Relaxed point defects in TiSrCu2O4 (P-1)

Each is one defect in a periodic cell, named by the atoms that it adds and removes. Nearby atoms may have rearranged, and its site needn't be the most stable one. Unless it was free, the lattice is the bulk crystal's, which may come from another functional.

Ti in place of one O atom (Cu16O31Sr8Ti9, charge -2), loosely relaxed in r2SCAN:
64
Lattice="4.1179 -6.9779 5.2574 4.2109 7.1224 5.3768 -3.7142 0.0644 10.4012" pbc="T T T"
O -0.28 0.703 3.197
Cu 1.595 0.719 3.72
Cu 1.337 -1.923 4.261
O 3.327 4.924 4.41
O 3.109 -1.809 4.665
Ti 2.881 0.069 5.745
O -1.078 -0.585 5.825
Cu 1.008 1.852 5.943
Ti 3.756 -6.145 6.55
O 2.541 -4.596 6.582
Cu 0.574 -0.672 6.606
O 2.86 2.025 6.612
Sr 4.321 -2.588 6.694
Sr 3.966 4.576 6.734
Ti 4.689 1.245 7.041
O 2.284 -0.971 7.31
O -2.039 0.8 8.511
O 3.951 0.695 8.75
Sr 2.359 -4.312 9.037
Sr 2.292 2.662 8.974
O 3.919 -2.319 9.09
O 3.829 4.817 9.153
Ti 2.609 6.331 9.229
Ti 2.663 -0.858 9.253
Cu -0.388 0.635 9.282
Cu 5.671 0.612 9.442
Cu -0.376 -2.139 9.459
Cu 5.655 -2.073 9.527
O 1.316 4.94 9.574
O 1.401 -2.186 9.769
O 1.363 0.625 9.838
O 7.417 0.637 10.009
O -2.785 -0.533 11.066
O 3.189 -0.539 11.186
O 3.205 2.238 11.319
O 3.289 -4.826 11.368
Cu -1.051 2.135 11.538
Cu 5.006 2.269 11.527
Cu 4.928 -0.521 11.723
Ti 1.916 0.905 11.731
Ti 1.953 -6.08 11.817
Cu -1.088 -0.481 11.792
O 0.702 2.408 11.898
Sr 2.164 4.445 11.877
O 0.804 -4.54 11.954
Sr 2.371 -2.641 12.023
O 0.662 -0.696 12.351
O 6.541 -0.553 12.537
O 2.102 0.871 13.755
Ti 0.885 -0.628 14.247
Sr 0.179 -4.221 14.293
Sr 0.43 2.748 14.321
O 2.126 4.877 14.258
Ti 0.919 6.353 14.417
O 1.871 -2.312 14.49
Cu 3.747 0.775 14.603
Cu 3.629 -2.014 14.862
O 5.495 0.777 15.186
O 1.266 -0.189 16.259
O 1.591 2.789 16.438
O 1.295 -4.746 16.473
Cu 3.354 2.607 16.669
Cu 3.102 -0.323 16.996
O 4.784 -0.493 17.77

Ti in place of one O atom (Cu16O31Sr8Ti9, charge -4), loosely relaxed in r2SCAN:
64
Lattice="4.1179 -6.9779 5.2574 4.2109 7.1224 5.3768 -3.7142 0.0644 10.4012" pbc="T T T"
O -0.834 -0.019 2.758
Ti 1.099 -1.079 2.981
O 2.778 -1.822 3.7
Cu 1.547 1.25 3.717
O 3.199 4.945 4.208
O 3.37 0.71 4.694
Cu 1.152 -2.789 4.851
Cu 1.035 -0.4 5.678
O -1.137 -0.567 5.808
Cu 0.959 2.236 5.842
Ti 4.144 -5.913 6.54
Sr 3.735 -2.506 6.509
Sr 2.801 4.905 6.52
Ti 3.75 0.896 6.627
O 2.602 2.416 6.837
O 2.76 -4.713 6.902
O 2.39 -0.487 7.217
O -2.038 0.707 8.544
O 4.155 0.657 8.603
O 3.925 4.809 8.754
O 3.988 -2.167 8.872
Cu 5.627 -3.316 9.071
Sr 2.613 -4.362 9.182
Ti 2.825 -0.785 9.167
Cu -0.338 0.728 9.249
Sr 2.911 2.667 9.208
Cu -0.313 -2.006 9.419
Ti 2.25 6.308 9.398
Cu 5.75 0.786 9.526
O 1.474 -2.155 9.564
O 1.398 0.827 9.814
O 1.416 4.661 9.793
O 7.517 0.632 10.15
O 3.195 -0.49 11.056
O -2.838 -0.82 11.367
Cu -0.989 -0.376 11.442
Cu 5.182 2.368 11.546
O 3.24 -4.787 11.597
Ti 1.826 0.994 11.736
O 3.283 2.152 11.679
Ti 1.968 -6.082 11.883
O 0.689 -4.588 11.937
Sr 2.177 -2.52 11.911
Sr 2.388 4.412 12.024
Cu -1.195 2.259 12.09
O 0.703 2.467 12.096
O 0.659 -0.53 12.286
Cu 4.498 -0.439 12.53
O 2.108 0.774 13.802
Sr 0.167 -4.16 14.187
O 1.839 -2.168 14.276
Ti 0.766 -0.558 14.292
O 2.147 4.946 14.352
Ti 0.782 6.277 14.367
Sr 0.742 2.853 14.532
Cu 3.714 -1.938 14.608
Cu 3.756 0.718 14.617
O 5.446 0.896 15.328
O 1.42 -4.486 16.183
O 1.31 -0.519 16.321
O 1.399 2.249 16.77
Cu 3.173 2.235 16.845
Cu 3.037 -0.53 16.943
O 4.687 -0.538 17.766

Ti in place of one O atom (Cu16O31Sr8Ti9, charge +3, atomic moments summing to 0.9 μB), loosely relaxed in r2SCAN:
64
Lattice="4.1179 -6.9779 5.2574 4.2109 7.1224 5.3768 -3.7142 0.0644 10.4012" pbc="T T T"
O -0.229 0.749 3.193
Cu 1.63 0.686 3.688
Cu 1.429 -1.925 4.212
O 3.261 4.962 4.386
O 3.215 -1.734 4.668
Ti 2.85 -0.076 5.746
O -1.045 -0.642 5.838
Cu 1.095 1.887 5.889
O 2.947 1.851 6.375
Ti 3.694 -6.077 6.54
O 2.517 -4.541 6.604
Cu 0.528 -0.803 6.72
Sr 4.021 4.681 6.704
Sr 4.297 -2.65 6.817
Ti 4.676 1.24 7.095
O 2.263 -0.923 7.32
O -2.035 0.772 8.447
O 3.982 0.8 8.764
Sr 2.342 2.733 8.955
Sr 2.251 -4.308 9.051
O 3.927 4.855 9.097
O 3.842 -2.259 9.211
Ti 2.706 6.335 9.215
Ti 2.573 -0.832 9.335
Cu -0.395 0.642 9.265
Cu -0.457 -2.075 9.408
Cu 5.632 0.668 9.545
O 1.404 4.949 9.504
Cu 5.593 -2.043 9.598
O 1.316 -2.089 9.733
O 1.352 0.703 9.858
O 7.388 0.722 9.979
O -2.816 -0.437 11.004
O 3.177 -0.46 11.174
O 3.41 -4.915 11.325
O 3.167 2.326 11.331
Cu 4.973 2.378 11.545
Cu -1.082 2.106 11.624
Cu -1.103 -0.512 11.683
Ti 1.931 1.019 11.739
Ti 2.009 -6.105 11.766
O 0.937 -4.524 11.801
Cu 4.894 -0.397 11.803
Sr 2.564 -2.696 11.87
Sr 1.986 4.483 11.869
O 0.651 2.356 12.032
O 0.606 -0.734 12.353
O 6.545 -0.492 12.533
O 2.146 0.797 13.755
Ti 1.024 -0.75 14.106
Sr 0.38 -4.25 14.223
O 2.006 -2.296 14.281
O 2.029 4.899 14.281
Sr 0.504 2.777 14.445
Ti 0.838 6.38 14.394
Cu 3.828 0.722 14.521
Cu 3.737 -1.944 14.702
O 5.54 0.722 15.184
O 1.206 -0.137 16.223
O 1.293 -4.725 16.502
Cu 3.436 2.6 16.679
O 1.669 2.808 16.702
Cu 3.08 -0.262 16.813
O 4.662 -0.42 17.731

Ti in place of one O atom (Cu16O31Sr8Ti9, charge +1, atomic moments summing to 0.8 μB), loosely relaxed in r2SCAN:
64
Lattice="4.1179 -6.9779 5.2574 4.2109 7.1224 5.3768 -3.7142 0.0644 10.4012" pbc="T T T"
O -0.268 0.748 3.182
Cu 1.592 0.732 3.711
Cu 1.425 -1.902 4.212
O 3.276 4.977 4.408
O 3.203 -1.779 4.644
Ti 2.894 0.043 5.724
O -1.03 -0.605 5.833
Cu 1.048 2.013 5.962
Ti 3.695 -6.091 6.537
O 2.852 1.972 6.504
O 2.504 -4.564 6.599
Cu 0.571 -0.774 6.673
Sr 4.084 4.623 6.707
Sr 4.253 -2.615 6.778
Ti 4.641 1.181 7.016
O 2.294 -0.918 7.313
O -2.033 0.797 8.466
O 3.975 0.734 8.746
Sr 2.263 -4.31 9.045
Sr 2.358 2.703 8.961
O 3.919 4.856 9.105
O 3.857 -2.281 9.196
Ti 2.689 6.327 9.202
Ti 2.616 -0.82 9.288
Cu -0.39 0.648 9.268
Cu -0.43 -2.081 9.426
Cu 5.639 0.677 9.507
O 1.407 4.938 9.531
Cu 5.604 -2.045 9.597
O 1.345 -2.095 9.722
O 1.36 0.681 9.844
O 7.396 0.719 9.974
O -2.797 -0.444 11.024
O 3.18 -0.465 11.174
O 3.349 -4.862 11.319
O 3.17 2.301 11.333
Cu 4.966 2.34 11.546
Cu -1.086 2.159 11.565
Cu -1.088 -0.474 11.732
Ti 1.993 -6.089 11.778
O 0.872 -4.533 11.835
Cu 4.906 -0.437 11.775
Ti 1.91 0.985 11.752
Sr 2.469 -2.651 11.92
Sr 2.077 4.477 11.885
O 0.66 2.396 11.955
O 0.644 -0.676 12.354
O 6.557 -0.547 12.515
O 2.139 0.853 13.757
Sr 0.318 -4.203 14.232
Ti 0.977 -0.693 14.192
O 1.983 -2.301 14.349
O 2.057 4.904 14.289
Sr 0.427 2.773 14.366
Ti 0.87 6.38 14.415
Cu 3.814 0.724 14.538
Cu 3.732 -2.006 14.74
O 5.535 0.724 15.187
O 1.353 -0.295 16.33
O 1.272 -4.723 16.492
O 1.626 2.725 16.488
Cu 3.396 2.609 16.625
Cu 3.155 -0.407 16.865
O 4.749 -0.453 17.748

Ti in place of one O atom (Cu16O31Sr8Ti9, charge +5, atomic moments summing to 0.7 μB), loosely relaxed in r2SCAN:
64
Lattice="4.1179 -6.9779 5.2574 4.2109 7.1224 5.3768 -3.7142 0.0644 10.4012" pbc="T T T"
O -0.261 0.771 3.213
Cu 1.591 0.662 3.501
Cu 1.429 -1.918 4.14
O 3.26 4.963 4.372
O 3.203 -1.706 4.595
Ti 2.723 -0.217 5.684
O -1.035 -0.653 5.858
Cu 1.122 1.812 5.863
O 2.993 1.657 6.22
Ti 3.632 -6.06 6.523
O 2.494 -4.518 6.595
Sr 3.989 4.721 6.691
Cu 0.496 -0.82 6.812
Sr 4.311 -2.681 6.868
Ti 4.718 1.211 7.045
O 2.271 -0.938 7.305
O -2.025 0.767 8.447
O 3.985 0.838 8.691
Sr 2.364 2.764 8.989
Sr 2.212 -4.297 9.055
O 3.933 4.861 9.089
Ti 2.705 6.358 9.233
O 3.836 -2.235 9.251
Cu -0.389 0.653 9.264
Cu -0.451 -2.037 9.389
Ti 2.582 -0.805 9.369
Cu 5.617 0.693 9.517
O 1.418 4.964 9.498
Cu 5.594 -2.026 9.616
O 1.317 -2.047 9.734
O 1.351 0.738 9.873
O 7.372 0.733 9.973
O -2.825 -0.427 11.005
O 3.177 -0.437 11.192
O 3.46 -4.941 11.317
O 3.139 2.358 11.343
Cu 4.945 2.414 11.549
Cu -1.107 -0.516 11.674
Ti 1.926 1.042 11.737
Cu -1.106 2.09 11.702
Ti 2.014 -6.107 11.772
O 0.97 -4.512 11.767
Cu 4.903 -0.364 11.792
Sr 2.634 -2.72 11.862
Sr 1.921 4.499 11.877
O 0.623 2.34 12.097
O 0.587 -0.742 12.391
O 6.545 -0.458 12.539
O 2.163 0.793 13.784
Ti 1.113 -0.766 14.102
Sr 0.443 -4.278 14.209
O 2.043 -2.312 14.27
O 2.033 4.909 14.293
Ti 0.833 6.389 14.403
Cu 3.837 0.714 14.543
Sr 0.604 2.812 14.473
Cu 3.759 -1.94 14.703
O 5.545 0.716 15.206
O 1.144 -0.203 16.261
O 1.283 -4.739 16.543
Cu 3.45 2.6 16.681
Cu 3.06 -0.285 16.816
O 1.679 2.827 16.838
O 4.643 -0.383 17.737

Ti in place of one O atom (Cu16O31Sr8Ti9, charge -1, atomic moments summing to 0.8 μB), loosely relaxed in r2SCAN:
64
Lattice="4.1179 -6.9779 5.2574 4.2109 7.1224 5.3768 -3.7142 0.0644 10.4012" pbc="T T T"
O -0.285 0.715 3.19
Cu 1.57 0.738 3.738
Cu 1.377 -1.903 4.232
O 3.296 4.942 4.402
O 3.144 -1.783 4.662
Ti 2.869 0.086 5.737
O -1.049 -0.594 5.834
Cu 1.018 1.988 5.99
Ti 3.726 -6.128 6.549
O 2.522 -4.591 6.589
O 2.83 2.03 6.582
Sr 4.272 -2.611 6.733
Cu 0.573 -0.728 6.654
Sr 3.996 4.575 6.714
Ti 4.667 1.194 6.986
O 2.286 -0.958 7.312
O -2.047 0.794 8.499
O 3.963 0.695 8.726
Sr 2.32 -4.317 9.05
Sr 2.324 2.665 8.99
O 3.886 -2.328 9.129
O 3.87 4.83 9.131
Ti 2.633 6.32 9.22
Ti 2.638 -0.842 9.26
Cu -0.397 0.641 9.273
Cu -0.394 -2.109 9.425
Cu 5.651 0.619 9.46
Cu 5.62 -2.078 9.563
O 1.357 4.926 9.569
O 1.374 -2.171 9.776
O 1.345 0.647 9.846
O 7.398 0.672 9.995
O -2.805 -0.512 11.056
O 3.181 -0.511 11.196
O 3.188 2.26 11.331
O 3.306 -4.841 11.352
Cu -1.062 2.147 11.522
Cu 4.984 2.284 11.549
Ti 1.909 0.924 11.742
Ti 1.963 -6.089 11.809
Cu -1.097 -0.492 11.767
Cu 4.912 -0.485 11.762
O 0.815 -4.548 11.921
O 0.684 2.404 11.915
Sr 2.136 4.451 11.893
Sr 2.391 -2.641 12.011
O 0.64 -0.676 12.368
O 6.544 -0.564 12.536
O 2.125 0.863 13.757
Sr 0.228 -4.204 14.28
Ti 0.932 -0.647 14.25
Sr 0.417 2.749 14.319
O 2.097 4.905 14.268
Ti 0.888 6.359 14.422
O 1.915 -2.331 14.475
Cu 3.777 0.726 14.576
Cu 3.674 -2.074 14.837
O 5.507 0.74 15.201
O 1.363 -0.297 16.338
O 1.601 2.75 16.422
O 1.283 -4.754 16.492
Cu 3.363 2.633 16.65
Cu 3.135 -0.434 16.945
O 4.768 -0.479 17.758

Ti in place of one O atom (Cu16O31Sr8Ti9, charge -3, atomic moments summing to 2.4 μB), loosely relaxed in r2SCAN:
64
Lattice="4.1179 -6.9779 5.2574 4.2109 7.1224 5.3768 -3.7142 0.0644 10.4012" pbc="T T T"
Ti 1.089 -1.023 3.067
O -0.517 0.302 3.059
O 2.775 -1.787 3.811
Cu 1.681 1.423 3.806
O 3.333 0.717 4.71
Cu 1.111 -2.759 4.953
O -1.032 -0.561 5.792
Cu 0.912 2.213 6.082
Cu 0.766 -0.639 6.343
Sr 2.933 4.813 6.437
Ti 4.116 -5.949 6.53
Sr 3.765 -2.505 6.493
Ti 3.799 0.899 6.624
O 2.717 -4.719 6.77
O 2.589 2.403 6.809
O 2.414 -0.502 7.227
O -2.042 0.704 8.486
O 4.149 0.677 8.606
O 3.78 4.945 8.767
O 4.01 -2.171 8.877
Cu 5.676 -3.227 8.955
Sr 2.597 -4.375 9.092
Ti 2.846 -0.791 9.201
Cu -0.337 0.686 9.203
Sr 2.852 2.701 9.182
Ti 2.265 6.286 9.297
Cu -0.29 -1.998 9.358
Cu 5.749 0.723 9.534
O 1.491 -2.154 9.553
O 1.4 0.793 9.797
O 1.323 4.715 9.813
O 7.532 0.585 10.127
O 3.203 -0.512 11.076
O -2.871 -0.823 11.439
Cu -1.021 -0.456 11.436
O 3.204 -4.755 11.453
O 3.259 2.147 11.625
Cu 5.134 2.293 11.553
Ti 1.82 0.968 11.718
Ti 1.947 -6.089 11.813
O 0.683 -4.596 11.939
Sr 2.165 -2.53 11.914
Sr 2.367 4.422 11.97
Cu -1.184 2.305 12.054
O 0.701 2.44 12.056
O 0.62 -0.548 12.284
Cu 4.66 -0.42 12.428
O 2.108 0.742 13.774
Sr 0.137 -4.18 14.189
O 1.792 -2.19 14.3
Ti 0.739 -0.573 14.292
O 2.159 4.973 14.316
Ti 0.784 6.281 14.27
Sr 0.83 2.827 14.477
O -0.499 4.98 14.488
Cu 3.767 0.707 14.564
Cu 3.634 -2.018 14.697
O 5.437 0.89 15.302
O 1.423 -4.544 16.177
O 1.312 -0.489 16.323
Cu 3.166 2.245 16.836
O 1.38 2.308 16.764
Cu 3.049 -0.507 16.908
O 4.723 -0.53 17.679

Ti in place of one Sr atom (Cu16O32Sr7Ti9, charge +2), loosely relaxed in r2SCAN:
64
Lattice="4.1179 -6.9779 5.2574 4.2109 7.1224 5.3768 -3.7142 0.0644 10.4012" pbc="T T T"
O -0.156 0.526 3.15
Cu 1.512 0.483 3.972
Cu 1.492 -2.175 4.43
O 3.312 4.898 4.49
O 3.242 0.608 4.654
O 3.284 -2.155 4.83
O -0.944 -0.546 5.863
Cu 0.785 2.205 6.347
Cu 0.806 -0.516 6.419
Ti 3.363 -6.519 6.538
O 2.682 -4.784 6.545
Ti 4.073 -2.094 6.603
Ti 3.662 0.982 6.62
O 2.536 2.459 6.739
Sr 4.308 4.425 6.785
O 2.492 -0.665 7.129
O -2.014 0.714 8.488
O 3.996 -2.135 8.569
O 3.931 0.823 8.554
Sr 2.74 -4.326 8.954
Ti 2.629 -0.719 9.145
Cu 5.695 -2.008 9.243
Cu -0.344 0.622 9.205
Sr 2.355 2.788 9.167
O 3.977 4.789 9.22
Cu 5.621 0.692 9.284
O 1.481 -2.163 9.446
Cu -0.328 -2.094 9.403
Ti 2.736 6.268 9.396
O 1.383 0.636 9.828
O 1.422 4.995 9.765
O 7.351 0.615 9.912
O 3.153 -0.601 11.06
O -2.868 -0.345 11.056
O 3.118 -4.751 11.396
O 3.298 2.167 11.46
Cu -0.93 2.957 11.53
Cu 5.109 2.131 11.552
Cu 4.864 -0.628 11.702
Cu -1.155 -0.351 11.698
Ti 1.822 -6.06 11.798
Sr 1.944 -2.611 11.838
Ti 1.964 0.93 11.799
O 0.759 2.386 11.884
Sr 2.389 4.462 12.043
O 0.586 -4.679 12.112
O 6.487 -0.777 12.545
O 0.483 -0.586 12.474
O 2.164 0.755 13.792
O 2.02 -2.108 14.191
Ti 0.852 -0.666 14.32
Sr 0.543 2.762 14.318
Ti 0.85 6.305 14.415
O 2.106 4.847 14.476
Sr 0.614 -4.309 14.622
Cu 3.846 0.743 14.597
Cu 3.743 -1.998 14.78
O 5.598 0.815 15.183
O 1.346 -0.546 16.481
O 1.34 2.205 16.612
O 1.492 -3.41 16.791
Cu 3.104 2.171 16.946
Cu 3.117 -0.538 17.044
O 4.81 -0.596 17.757

Ti in place of one Sr atom (Cu16O32Sr7Ti9, charge +1, atomic moments summing to 0.9 μB), loosely relaxed in r2SCAN:
64
Lattice="4.1179 -6.9779 5.2574 4.2109 7.1224 5.3768 -3.7142 0.0644 10.4012" pbc="T T T"
O -0.149 0.515 3.154
Cu 1.51 0.479 3.989
Cu 1.449 -2.213 4.412
O 3.329 4.885 4.479
O 3.219 0.633 4.698
O 3.226 -2.204 4.808
O -0.941 -0.535 5.857
Cu 0.809 -0.51 6.419
Cu 0.77 2.22 6.363
Ti 3.365 -6.535 6.542
O 2.673 -4.812 6.554
Ti 4.042 -2.09 6.57
Ti 3.661 0.997 6.626
O 2.52 2.466 6.767
Sr 4.269 4.418 6.79
O 2.499 -0.661 7.123
O -2.005 0.709 8.487
O 4.005 -2.121 8.582
O 3.942 0.824 8.567
Sr 2.784 -4.312 8.953
Cu 5.709 -2.015 9.238
Ti 2.672 -0.727 9.153
Cu -0.333 0.6 9.196
Sr 2.33 2.774 9.178
O 3.934 4.781 9.22
Cu 5.64 0.685 9.285
O 1.5 -2.177 9.421
Cu -0.309 -2.103 9.389
Ti 2.719 6.278 9.391
O 1.392 0.618 9.806
O 1.412 5.009 9.771
O 7.37 0.608 9.916
O 3.153 -0.613 11.064
O -2.854 -0.365 11.062
O 3.103 -4.725 11.4
O 3.294 2.168 11.435
Cu -0.93 3 11.545
Cu 5.099 2.124 11.557
Cu 4.857 -0.626 11.71
Cu -1.127 -0.405 11.696
Ti 1.824 -6.055 11.797
Sr 1.866 -2.582 11.834
Ti 1.926 0.915 11.813
O 0.773 2.438 11.848
Sr 2.412 4.454 12.038
O 0.573 -4.698 12.12
O 0.532 -0.513 12.43
O 6.482 -0.786 12.544
O 2.192 0.813 13.752
O 2.028 -2.167 14.184
Sr 0.563 2.739 14.295
Ti 0.871 -0.693 14.432
Ti 0.869 6.297 14.409
O 2.124 4.844 14.46
Sr 0.631 -4.301 14.626
Cu 3.854 0.781 14.562
Cu 3.74 -1.99 14.758
O 5.601 0.836 15.18
O 1.351 -0.512 16.523
O 1.328 2.238 16.609
O 1.465 -3.434 16.813
Cu 3.089 2.164 16.959
Cu 3.123 -0.532 17.052
O 4.82 -0.595 17.754

Ti in place of one Cu atom (Cu15O32Sr8Ti9, charge +3), loosely relaxed in r2SCAN:
64
Lattice="4.1179 -6.9779 5.2574 4.2109 7.1224 5.3768 -3.7142 0.0644 10.4012" pbc="T T T"
O -0.154 0.772 3.23
Cu 1.515 0.651 4.043
Cu 1.538 -1.961 4.084
O 3.283 -2.027 4.441
O 3.354 4.97 4.37
O 3.258 0.664 4.673
O -0.882 -0.459 5.788
Cu 0.851 -0.469 6.444
Cu 0.849 2.141 6.453
Ti 3.409 -6.139 6.637
Ti 3.835 0.983 6.593
O 2.3 -4.677 6.714
Sr 4.189 -2.493 6.697
Sr 4.081 4.461 6.668
O 2.595 2.427 6.789
O 2.508 -0.623 7.215
O 4.101 0.818 8.536
Cu -0.049 0.649 8.693
O -1.894 0.999 8.968
Sr 2.465 -4.177 9.104
O 3.959 -2.185 9.11
Ti 2.704 -0.735 9.14
O 4.01 4.888 9.084
Sr 2.568 2.788 9.211
Ti 2.815 6.31 9.293
Cu 5.726 0.652 9.35
Cu -0.324 -2.023 9.543
Cu 5.682 -1.969 9.537
O 1.46 -2.046 9.655
O 1.49 0.689 9.741
O 1.519 5.048 9.763
O 7.445 0.691 10.064
Ti -1.541 1.193 10.841
O -2.622 -0.375 11.208
O 3.189 -0.42 11.158
O 3.192 -4.812 11.436
Ti 1.782 -6.015 11.545
O 2.856 2.33 11.642
Ti 1.765 0.767 11.748
O 0.018 1.753 11.725
O 0.677 -4.531 11.843
Cu 4.907 -0.403 11.775
Cu 4.692 2.214 11.857
Sr 2.408 -2.56 12.014
Cu -1.053 -0.985 12.069
Sr 2.441 4.675 12.075
O 0.717 -0.836 12.5
O 6.571 -0.545 12.548
O 2.086 0.805 13.74
Sr 0.489 2.722 14.122
Sr 0.266 -4.179 14.21
O 2.092 -2.242 14.48
Ti 0.955 -0.701 14.481
Cu 3.783 0.811 14.489
O 2.143 5.006 14.475
Ti 0.875 6.371 14.475
Cu 3.842 -1.941 14.859
O 5.539 0.848 15.122
O 1.473 -0.355 16.387
O 1.361 2.382 16.475
O 1.225 -4.703 16.558
Cu 3.148 2.409 16.708
Cu 3.211 -0.282 17.029
O 4.918 -0.324 17.836
